Relaxed structures from a DFT study of these cases:
- Si on In's site with added H near the interface of amorphous HfO2 on amorphous In3GaZn2O8
- Si on In's site near the interface of amorphous HfO2 on amorphous In3GaZn2O8

They can include metastable forms and reference structures, such as a clean host or a free molecule. Learned potentials proposed many of the starting structures, and made any amorphous part.

A periodic cell (Ga10Hf40In29O160SiZn20, charge +1), relaxed in r2SCAN:
260
Lattice="11 0 0 0 11 0 0 0 26.6804" pbc="T T T"
O 4.347 5.731 0.332
In 1.728 9.252 0.269
O 5.049 0.006 0.538
Ga 0.854 4.072 0.749
O 3.474 8.257 0.747
In 9.636 1.828 0.947
O 10.531 5.394 0.925
Zn 5.037 1.876 1.075
O 0.405 7.787 1.142
O 7 5.303 1.433
Zn 6.918 7.402 1.432
O 7.431 9.63 1.482
O 8.866 7.334 1.637
In 9.641 9.384 1.798
O 0.583 2.615 1.927
O 0.731 10.199 1.942
In 1.882 0.949 2.023
O 1.946 5.025 2.025
In 4.858 9.501 1.975
In 3.664 6.494 2.11
Zn 7.224 0.421 2.204
In 8.883 5.246 2.325
O 3.563 2.164 2.443
Zn 5.911 4.104 2.427
Ga 0.738 6.447 2.407
O 9.248 0.396 2.478
O 6.403 2.258 2.512
O 9.136 3.189 2.775
O 5.389 7.603 2.782
O 3.145 10.407 3.008
Zn 3.024 3.798 3.347
O 2.126 7.312 3.321
O 4.603 5.008 3.475
O 5.817 10.704 3.544
O 10.528 5.875 3.677
Zn 4.295 0.879 3.827
In 1.574 9.22 3.759
O 10.308 9.089 3.919
Zn 7.734 2.398 3.951
In 10.996 3.433 3.97
O 0.722 1.31 4.248
O 7.901 5.619 4.233
In 9.989 0.145 4.502
In 5.796 6.542 4.644
In 9.25 7.368 4.642
O 1.876 3.877 4.899
O 7.289 8.067 4.938
O 8.05 0.684 4.952
In 6.679 9.946 5.309
O 3.566 1.384 5.495
O 7.061 3.073 5.673
O 9.819 3.679 5.657
Ga 8.094 4.627 5.829
O 3.891 6.856 5.767
O 1.907 9.137 5.857
In 1.583 1.35 6.194
In 2.624 5.236 6.302
O 6.289 5.439 6.344
O 4.784 9.73 6.388
O 10.748 0.091 6.511
O 9.906 7.949 6.528
Ga 3.47 8.438 6.54
Ga 4.296 0.455 6.921
Zn 5.49 3.59 6.908
In 7.665 1.443 6.955
Zn 0.299 9.204 6.952
O 7.494 10.375 7.196
O 8.773 5.344 7.43
O 5.603 1.606 7.464
O 3.829 4.244 7.628
O 1.026 5.572 7.552
In 10.552 4.016 7.682
O 2.736 0.376 7.875
O 0.889 2.337 7.927
Ga 9.088 7.101 7.892
O 9.104 2.345 8.094
Zn 6.467 6.047 8.121
O 3.189 8.021 8.475
In 10.391 0.614 8.557
O 7.504 7.602 8.724
O 0.581 9.736 8.841
O 6.349 4.155 8.885
Zn 1.209 6.642 9.131
In 7.083 9.747 9.091
O 10.275 7.052 9.286
Zn 2.151 2.024 9.38
Zn 5.484 1.328 9.494
In 2.647 9.946 9.458
O 4.947 10.429 9.572
O 7.349 1.19 9.722
In 4.383 4.428 9.675
O 5.232 6.62 9.676
O 9.131 10.079 9.703
In 8.059 3.375 9.771
O 10.06 4.29 9.797
O 4.015 2.413 9.914
Si 3.796 7.357 9.917
O 2.862 5.996 10.193
Ga 10.473 8.825 10.288
O 10.543 1.245 10.51
O 1.146 7.954 10.723
O 2.37 0.431 10.844
Ga 9.74 5.942 10.816
In 6.984 7.135 11.043
O 3.768 8.577 10.992
O 1.728 3.114 11.096
O 7.961 5.289 11.149
O 6.724 9.184 11.115
In 8.632 0.608 11.279
O 9.118 7.696 11.387
Ga 5.125 10.028 11.494
In 10.687 3.09 11.627
O 8.567 2.732 11.751
Zn 0.79 0.374 11.927
In 3.586 1.944 11.973
O 4.115 4.168 11.967
In 2.108 4.913 12.087
O 10.918 5.297 12.13
O 10.789 9.714 12.108
O 5.408 0.854 12.185
O 5.545 6.767 12.544
In 1.265 8.244 12.782
Zn 8.079 4.223 12.912
O 10.766 1.512 13.141
O 8.069 10.765 13.053
Ga 5.075 5.153 13.198
In 9.115 8.848 13.159
O 2.21 6.457 13.46
O 5.028 9.785 13.469
O 2.565 1.009 13.56
O 6.398 4.023 13.742
O 1.195 3.86 13.866
O 10.63 7.519 13.934
Zn 5.797 8.031 13.983
Hf 6.282 0.366 14.18
O 7.678 7.932 14.234
O 9.255 4.64 14.375
Hf 0.07 5.612 14.387
Zn 3.31 10.364 14.364
O 2.216 8.753 14.629
Zn 9.681 0.726 14.681
Hf 1.118 2.017 14.705
O 4.329 5.305 14.914
O 5.201 1.917 15.048
O 7.969 0.439 15.423
Hf 3.085 6.953 15.369
O 0.394 10.928 15.352
Zn 8.331 6.772 15.561
O 10.364 2.425 15.665
Hf 5.819 3.904 15.728
O 4.839 7.952 15.663
O 1.515 5.786 15.95
O 5.659 10.654 16.025
O 2.425 2.406 16.205
O 6.987 5.446 16.329
O 10.022 5.978 16.254
O 2.999 10.759 16.286
O 7.48 2.832 16.377
Hf 9.236 3.922 16.41
Hf 1.279 9.743 16.674
Hf 4.29 1.216 16.796
O 7.607 7.917 17.091
Hf 5.778 8.919 17.176
Hf 7.793 0.972 17.342
O 4.649 3.403 17.29
O 2.428 7.845 17.268
O 10.746 8.297 17.393
O 0.094 4.101 17.607
Hf 0.62 6.436 17.694
O 9.468 10.698 17.671
Hf 1.979 3.334 17.902
O 5.907 1.265 18.241
O 8.612 4.666 18.216
O 9.216 2.085 18.289
Hf 7.07 6.025 18.32
O 5.251 7.371 18.395
Hf 8.997 8.825 18.353
O 4.466 9.893 18.502
O 7.189 10.054 18.474
O 1.248 10.67 18.476
O 3.336 1.893 18.648
O 2.167 5.171 18.751
O 0.873 2.138 19.133
Hf 10.457 0.566 19.253
O 5.956 4.808 19.303
Hf 5.215 2.997 19.4
Hf 10.032 3.682 19.445
Hf 3.579 8.146 19.359
O 10.66 5.868 19.523
O 8.317 7.186 19.503
O 1.462 7.712 19.735
O 9.98 9.488 20.018
Hf 5.878 10.695 20.014
Hf 2.48 0.675 20.069
O 6.805 2.407 20.461
O 4.496 1.029 20.7
O 9.803 1.946 20.735
O 8.693 4.503 20.746
Hf 1.513 5.775 20.659
O 3.608 6.589 20.668
O 2.699 9.706 20.725
O 5.066 9.033 20.889
O 0.624 0.183 21.014
O 4.295 3.681 21.126
O 0.471 3.991 21.055
Hf 9.278 6.349 21.149
Hf 0.689 9.072 21.194
O 7.311 10.639 21.368
O 2.293 1.922 21.706
O 0.092 6.981 21.895
Hf 7.466 3.443 21.965
Hf 0.312 2.141 22.086
O 8.013 7.619 22.1
Hf 4.4 5.481 22.203
O 6.415 5.182 22.383
O 2.259 5.626 22.549
Hf 4.14 2.135 22.637
Hf 3.9 9.123 22.577
Hf 8.197 9.532 22.666
O 1.956 8.559 22.822
O 10.212 9.402 22.806
O 4.197 0.018 23.111
O 8.867 5.388 23.105
O 6.181 2.333 23.248
O 8.872 2.615 23.284
O 4.804 7.363 23.275
O 4.036 4.04 23.615
O 0.604 0.664 23.738
O 0.43 3.239 23.823
Hf 7.26 6.581 23.803
Hf 1.351 6.862 23.829
O 7.274 8.645 24.276
O 8.606 10.921 24.271
Hf 9.724 4.194 24.538
O 3.21 1.823 24.554
Hf 7.51 1.707 24.693
Hf 10.505 10.242 24.695
O 6.127 0.181 24.945
O 10.931 5.902 24.915
O 3.733 9.19 24.867
O 5.753 5.781 24.997
O 2.804 6.297 25.062
Hf 4.122 0.109 25.262
Hf 1.179 1.884 25.278
O 0.585 8.495 25.252
O 8.06 3.497 25.521
O 8.395 6.273 25.523
Hf 3.873 4.307 25.586
Hf 4.486 7.375 25.59
Hf 7.288 9.873 26.077
O 10.845 0.556 26.216
O 10.613 3.123 26.209
O 9.294 9.137 26.232
O 5.307 3.138 26.348
O 2.186 3.503 26.289
Zn 6.776 4.699 26.302
Hf 10.04 7.104 26.355
O 2.388 0.311 26.527
O 6.037 8.283 26.57
O 7.919 0.951 26.672

A periodic cell (Ga10Hf40In29O160SiZn20, net moment 1 μB), relaxed in r2SCAN:
260
Lattice="11 0 0 0 11 0 0 0 26.6804" pbc="T T T"
O 4.343 5.744 0.327
In 1.722 9.26 0.263
O 5.056 0.013 0.5
Ga 0.839 4.089 0.745
O 3.477 8.268 0.717
O 10.504 5.396 0.901
In 9.62 1.846 0.951
Zn 5.051 1.878 1.087
O 0.403 7.788 1.117
O 7.005 5.304 1.422
Zn 6.901 7.394 1.42
O 7.403 9.664 1.468
O 8.85 7.345 1.575
In 9.609 9.395 1.783
O 0.574 2.62 1.907
O 0.697 10.227 1.889
In 1.877 0.973 2
O 1.943 5.057 1.987
In 4.858 9.52 1.962
In 3.663 6.513 2.116
Zn 7.217 0.42 2.286
In 8.883 5.26 2.338
O 3.57 2.18 2.44
Ga 0.736 6.463 2.404
O 9.228 0.41 2.461
O 6.433 2.279 2.485
Zn 5.923 4.121 2.452
O 9.149 3.203 2.783
O 5.393 7.621 2.757
O 3.128 10.429 2.935
Zn 3.031 3.819 3.336
O 2.115 7.358 3.29
O 4.61 5.031 3.471
O 5.778 10.72 3.542
O 10.511 5.912 3.659
In 1.526 9.266 3.693
Zn 4.237 0.87 3.851
O 10.258 9.096 3.877
Zn 7.733 2.45 3.959
In 0.01 3.415 4.005
O 7.888 5.619 4.248
O 0.71 1.298 4.258
In 9.954 0.146 4.492
In 5.777 6.573 4.669
In 9.238 7.384 4.651
O 1.871 3.99 4.842
O 8.006 0.703 4.926
O 7.282 8.087 4.923
In 6.645 9.952 5.316
O 3.523 1.376 5.524
O 7.058 3.11 5.689
O 9.826 3.701 5.684
O 3.841 6.926 5.662
O 1.871 9.385 5.75
Ga 8.111 4.655 5.865
In 1.551 1.121 6.227
In 2.625 5.294 6.287
O 6.308 5.497 6.392
O 4.765 9.742 6.363
O 10.644 0.051 6.511
O 9.971 7.885 6.532
Ga 3.367 8.501 6.48
Ga 4.292 0.451 6.935
In 7.661 1.445 6.932
Zn 5.504 3.62 6.905
Zn 0.322 9.192 6.951
O 7.487 10.376 7.204
O 5.6 1.618 7.47
O 8.794 5.301 7.502
O 3.859 4.305 7.613
In 10.61 3.966 7.705
O 1.115 5.479 7.674
O 0.871 2.222 7.938
Ga 9.199 7.043 7.925
O 2.772 0.301 7.95
O 9.08 2.334 8.11
Zn 6.481 6.055 8.188
O 2.843 8.069 8.202
In 10.335 0.59 8.568
O 7.598 7.577 8.761
O 0.514 9.764 8.837
O 6.333 4.175 8.942
Zn 1.501 6.835 9.03
In 7.072 9.721 9.094
Zn 2.176 1.843 9.349
O 10.431 7.013 9.287
Zn 5.471 1.3 9.472
In 2.66 9.71 9.497
In 4.332 4.409 9.643
O 5.017 10.374 9.629
O 7.33 1.193 9.776
In 8.047 3.342 9.787
O 10.077 4.215 9.826
O 9.085 10.043 9.761
O 4.002 2.388 9.911
O 5.361 6.654 9.911
Ga 10.523 8.825 10.267
O 10.509 1.186 10.54
O 3.044 5.994 10.588
O 1.27 8.078 10.712
O 2.404 0.299 10.838
Ga 9.88 5.884 10.775
Si 4.232 7.07 11.015
In 7.226 7.145 10.974
O 1.714 3 11.134
O 8.052 5.284 11.19
O 3.824 8.618 11.223
O 6.767 9.12 11.21
In 8.605 0.562 11.311
O 9.279 7.659 11.367
Ga 5.182 10.04 11.535
In 10.668 3.021 11.622
O 8.545 2.7 11.798
Zn 0.799 0.329 11.9
In 3.564 1.847 11.955
O 4.081 3.98 12.095
O 10.784 9.693 12.147
O 5.439 0.837 12.235
In 2.086 4.776 12.177
O 10.945 5.248 12.172
O 5.053 6.711 12.449
In 1.256 8.233 12.796
Zn 8.12 4.234 12.924
In 9.099 8.786 13.148
O 8.088 10.699 13.113
O 10.793 1.472 13.161
Ga 4.967 5.026 13.272
O 2.171 6.421 13.505
O 5.089 9.773 13.53
O 2.582 0.956 13.59
O 6.446 4.157 13.802
O 7.617 7.547 13.901
O 1.195 3.828 13.956
O 10.613 7.517 13.976
Zn 5.794 8.013 13.956
Hf 6.294 0.377 14.21
O 9.274 4.611 14.414
Hf 0.085 5.605 14.418
Zn 3.334 10.326 14.375
O 2.227 8.731 14.647
Zn 9.689 0.684 14.672
Hf 1.128 1.96 14.727
O 4.299 5.274 14.979
O 5.223 1.937 15.073
O 7.977 0.446 15.445
Hf 3.078 6.944 15.399
O 0.398 10.893 15.373
Zn 8.291 6.697 15.495
O 4.866 7.924 15.642
O 10.376 2.372 15.695
Hf 5.834 3.898 15.782
O 1.518 5.775 15.985
O 5.664 10.66 16.043
O 2.444 2.382 16.222
O 10.019 5.973 16.27
O 3.016 10.744 16.294
O 7.494 2.838 16.396
Hf 9.277 3.891 16.426
O 6.949 5.47 16.362
Hf 1.298 9.727 16.688
Hf 4.288 1.211 16.811
O 7.644 7.961 16.976
Hf 5.789 8.913 17.168
O 4.643 3.413 17.323
O 2.459 7.839 17.283
Hf 7.801 0.973 17.36
O 10.769 8.296 17.389
O 0.107 4.091 17.616
Hf 0.618 6.429 17.714
O 9.473 10.704 17.672
Hf 1.997 3.33 17.91
O 8.619 4.659 18.211
O 5.914 1.264 18.251
O 9.226 2.088 18.295
Hf 7.075 6.019 18.332
Hf 9.007 8.824 18.321
O 5.287 7.376 18.398
O 4.474 9.887 18.495
O 7.191 10.036 18.464
O 1.257 10.667 18.48
O 3.346 1.881 18.654
O 2.172 5.167 18.758
O 0.888 2.133 19.135
Hf 10.469 0.564 19.256
O 5.97 4.808 19.314
Hf 5.221 2.994 19.423
Hf 3.589 8.145 19.366
Hf 10.035 3.683 19.455
O 10.661 5.867 19.522
O 8.327 7.204 19.47
O 1.469 7.708 19.729
O 9.991 9.485 19.995
Hf 5.876 10.687 20.008
Hf 2.486 0.676 20.079
O 6.823 2.426 20.46
O 4.51 1.035 20.698
O 9.813 1.946 20.732
O 8.689 4.517 20.73
Hf 1.516 5.775 20.666
O 3.616 6.585 20.662
O 2.705 9.704 20.715
O 5.069 9.032 20.887
O 0.629 0.179 21.014
O 4.291 3.69 21.127
O 0.472 3.995 21.052
Hf 9.277 6.361 21.148
Hf 0.689 9.072 21.189
O 7.326 10.646 21.339
O 2.294 1.928 21.701
O 0.091 6.985 21.884
Hf 7.471 3.466 21.971
Hf 0.313 2.143 22.095
O 8.007 7.627 22.076
Hf 4.398 5.494 22.218
O 6.412 5.196 22.376
O 2.257 5.639 22.548
Hf 4.142 2.147 22.643
Hf 3.9 9.13 22.584
Hf 8.201 9.541 22.649
O 1.958 8.564 22.811
O 10.216 9.402 22.788
O 4.189 0.03 23.095
O 8.864 5.396 23.079
O 6.18 2.349 23.228
O 8.884 2.628 23.265
O 4.807 7.368 23.262
O 4.033 4.05 23.617
O 0.602 0.676 23.723
O 0.431 3.254 23.814
Hf 7.253 6.598 23.8
Hf 1.346 6.875 23.838
O 7.273 8.661 24.25
O 8.613 10.936 24.228
O 3.207 1.834 24.541
Hf 9.719 4.212 24.536
Hf 7.518 1.711 24.675
Hf 10.499 10.253 24.688
O 3.744 9.198 24.844
O 6.126 0.193 24.907
O 10.927 5.911 24.904
O 5.75 5.79 24.99
O 2.801 6.309 25.052
O 0.582 8.509 25.233
Hf 4.119 0.121 25.253
Hf 1.17 1.894 25.276
O 8.038 3.519 25.481
O 8.395 6.275 25.487
Hf 3.865 4.315 25.593
Hf 4.485 7.385 25.597
Hf 7.275 9.901 26.072
O 10.834 0.569 26.193
O 10.596 3.13 26.191
O 9.28 9.155 26.205
O 5.292 3.137 26.337
O 2.171 3.513 26.277
Zn 6.758 4.691 26.303
Hf 10.024 7.115 26.354
O 2.38 0.322 26.497
O 6.051 8.285 26.539
O 7.932 0.966 26.619

A periodic cell (Ga10Hf40In29O160SiZn20, charge +1), relaxed in r2SCAN:
260
Lattice="11 0 0 0 11 0 0 0 26.6804" pbc="T T T"
In 1.728 9.254 0.247
O 4.362 5.755 0.34
O 5.049 0.045 0.517
Ga 0.853 4.096 0.749
O 3.481 8.277 0.734
O 10.527 5.413 0.934
In 9.643 1.849 0.956
Zn 5.07 1.908 1.08
O 0.41 7.809 1.136
O 7.024 5.325 1.439
Zn 6.916 7.408 1.415
O 7.413 9.669 1.472
O 8.862 7.362 1.591
In 9.611 9.415 1.791
In 1.918 0.971 1.926
O 0.606 2.621 1.929
In 4.88 9.53 1.946
O 0.7 10.248 1.885
O 1.961 5.077 1.979
In 3.672 6.535 2.12
Zn 7.22 0.463 2.201
O 3.583 2.188 2.423
Zn 5.926 4.148 2.449
In 8.9 5.287 2.358
Ga 0.743 6.472 2.409
O 9.23 0.43 2.491
O 6.441 2.312 2.5
O 9.166 3.223 2.785
O 5.406 7.638 2.77
O 3.139 10.438 2.92
Zn 3.035 3.83 3.282
O 2.12 7.363 3.314
O 4.619 5.047 3.487
O 5.798 10.758 3.516
O 10.52 5.958 3.681
In 1.527 9.284 3.659
Zn 4.237 0.878 3.831
O 10.268 9.12 3.894
Zn 7.756 2.449 3.956
In 0.016 3.385 3.995
O 0.682 1.297 4.312
O 7.915 5.652 4.271
In 9.95 0.143 4.533
In 5.817 6.604 4.655
In 9.271 7.41 4.686
O 1.866 4.013 4.777
O 7.318 8.131 4.912
O 8.024 0.737 4.97
In 6.656 9.993 5.276
O 3.514 1.383 5.5
O 3.861 6.956 5.645
O 7.094 3.147 5.683
O 9.85 3.698 5.672
O 1.86 9.429 5.716
Ga 8.155 4.683 5.877
In 1.562 1.088 6.24
In 2.61 5.331 6.181
O 4.769 9.774 6.314
O 6.341 5.572 6.4
Ga 3.369 8.547 6.415
O 10.661 0.004 6.566
O 10 7.895 6.582
Zn 5.525 3.671 6.755
Ga 4.306 0.483 6.908
In 7.645 1.467 6.98
Zn 0.391 9.172 7.025
O 7.419 10.399 7.192
O 5.583 1.675 7.449
O 3.844 4.239 7.418
O 8.876 5.3 7.493
O 1.133 5.471 7.616
In 10.624 3.951 7.707
O 2.791 0.298 7.932
O 0.881 2.208 7.943
Ga 9.22 7.023 7.96
O 9.099 2.358 8.099
O 2.782 8.133 8.114
Zn 6.279 6.205 8.191
In 10.343 0.612 8.575
O 7.602 7.541 8.755
O 6.329 4.301 8.897
Zn 1.514 6.817 8.94
In 7.002 9.607 9.027
O 0.551 9.692 8.957
O 10.512 7.086 9.343
Zn 2.138 1.84 9.408
In 4.322 4.306 9.427
Zn 5.452 1.292 9.452
In 2.805 9.737 9.489
O 8.993 10.112 9.637
O 5.054 10.377 9.579
O 7.303 1.367 9.741
In 8.026 3.432 9.779
O 10.038 4.262 9.825
O 5.144 7.021 9.792
O 3.998 2.369 9.961
Ga 10.3 8.871 10.166
O 10.434 1.15 10.554
O 3.293 5.571 10.618
O 2.096 7.553 10.74
O 2.397 0.303 10.802
Ga 9.801 5.902 10.806
Si 3.882 7.162 10.927
In 6.972 7.116 11.04
O 1.631 2.933 11.092
O 7.957 5.309 11.177
O 6.851 9.172 11.187
In 8.481 0.612 11.272
O 9.133 7.667 11.276
O 3.915 8.806 11.363
Ga 5.274 10.051 11.572
In 10.632 2.99 11.677
Zn 0.773 0.265 11.839
O 8.529 2.734 11.812
O 10.977 9.45 11.874
In 3.579 1.771 12.009
In 2.062 4.68 12.149
O 5.52 0.824 12.219
O 10.916 5.271 12.153
O 4.932 6.71 12.363
O 3.896 3.752 12.532
In 1.365 8.117 12.736
Zn 8.066 4.263 12.928
O 10.802 1.349 13.137
In 9.107 8.724 13.084
O 8.227 10.67 13.092
Ga 4.868 5.055 13.268
O 2.157 6.316 13.517
O 2.563 0.864 13.595
O 5.191 9.79 13.612
O 6.397 4.232 13.78
O 7.587 7.498 13.838
O 1.057 3.757 13.91
O 10.632 7.514 13.893
Zn 5.751 7.957 13.947
Hf 6.323 0.381 14.26
O 9.249 4.602 14.4
Hf 0.076 5.58 14.397
Zn 3.372 10.273 14.385
Zn 9.692 0.607 14.65
O 2.27 8.679 14.581
Hf 1.109 1.895 14.723
O 4.321 5.321 15.036
O 5.214 1.919 15.059
O 7.997 0.373 15.445
Hf 3.071 6.926 15.419
O 0.403 10.849 15.383
Zn 8.258 6.678 15.467
O 10.344 2.325 15.673
O 4.853 7.948 15.651
Hf 5.817 3.896 15.751
O 1.502 5.741 15.975
O 5.701 10.701 16.114
O 2.424 2.363 16.205
O 10.006 5.968 16.242
O 3.028 10.713 16.3
O 7.482 2.799 16.357
Hf 9.257 3.863 16.402
O 6.958 5.44 16.359
Hf 1.306 9.712 16.72
Hf 4.285 1.206 16.818
O 7.637 7.949 16.966
Hf 5.785 8.905 17.177
O 4.644 3.392 17.309
O 2.434 7.825 17.273
Hf 7.784 0.946 17.356
O 10.761 8.281 17.394
O 0.083 4.072 17.599
Hf 0.59 6.404 17.691
O 9.465 10.691 17.679
Hf 1.974 3.317 17.893
O 8.611 4.638 18.199
O 5.91 1.262 18.279
O 9.197 2.069 18.304
Hf 7.071 6.002 18.325
Hf 9 8.81 18.323
O 5.282 7.369 18.404
O 4.467 9.88 18.512
O 7.187 10.021 18.483
O 1.249 10.659 18.493
O 3.329 1.88 18.653
O 2.151 5.15 18.75
O 0.866 2.129 19.132
Hf 10.449 0.557 19.264
O 5.963 4.8 19.312
Hf 5.211 2.99 19.421
Hf 10.019 3.673 19.447
Hf 3.597 8.142 19.388
O 10.655 5.862 19.517
O 8.317 7.189 19.468
O 1.479 7.71 19.748
O 9.984 9.472 20.003
Hf 5.869 10.687 20.015
Hf 2.475 0.677 20.086
O 6.805 2.422 20.479
O 4.496 1.033 20.706
O 9.796 1.945 20.739
O 8.681 4.517 20.732
Hf 1.513 5.769 20.657
O 3.617 6.564 20.659
O 2.7 9.711 20.735
O 5.059 9.022 20.898
O 0.616 0.182 21.02
O 4.29 3.687 21.137
O 0.459 3.992 21.054
Hf 9.275 6.36 21.141
Hf 0.686 9.069 21.193
O 7.311 10.644 21.358
O 2.287 1.929 21.711
O 0.087 6.982 21.888
Hf 7.468 3.461 21.974
Hf 0.304 2.148 22.09
O 8.01 7.629 22.082
Hf 4.398 5.49 22.219
O 6.413 5.197 22.386
O 2.254 5.632 22.549
Hf 4.14 2.149 22.642
Hf 3.892 9.135 22.591
Hf 8.197 9.541 22.659
O 1.952 8.563 22.825
O 10.21 9.408 22.801
O 4.201 0.032 23.107
O 8.871 5.398 23.089
O 6.18 2.353 23.251
O 8.878 2.629 23.284
O 4.792 7.372 23.276
O 4.034 4.053 23.628
O 0.603 0.678 23.727
O 0.427 3.257 23.821
Hf 7.264 6.593 23.8
Hf 1.349 6.866 23.833
O 7.275 8.655 24.265
O 8.607 10.935 24.258
O 3.207 1.835 24.548
Hf 9.72 4.219 24.544
Hf 7.515 1.725 24.69
Hf 10.503 10.26 24.689
O 6.134 0.195 24.928
O 10.936 5.911 24.923
O 3.732 9.207 24.863
O 5.761 5.803 24.999
O 2.805 6.309 25.066
O 0.579 8.508 25.241
Hf 4.128 0.129 25.254
Hf 1.172 1.909 25.264
O 8.056 3.52 25.512
O 8.405 6.279 25.505
Hf 3.873 4.327 25.6
Hf 4.489 7.39 25.59
Hf 7.291 9.896 26.066
O 10.838 0.588 26.199
O 10.613 3.149 26.214
O 9.293 9.163 26.222
O 5.316 3.159 26.338
O 2.191 3.504 26.297
Zn 6.778 4.715 26.311
Hf 10.036 7.123 26.363
O 2.381 0.317 26.499
O 6.039 8.309 26.56
O 7.926 0.974 26.662
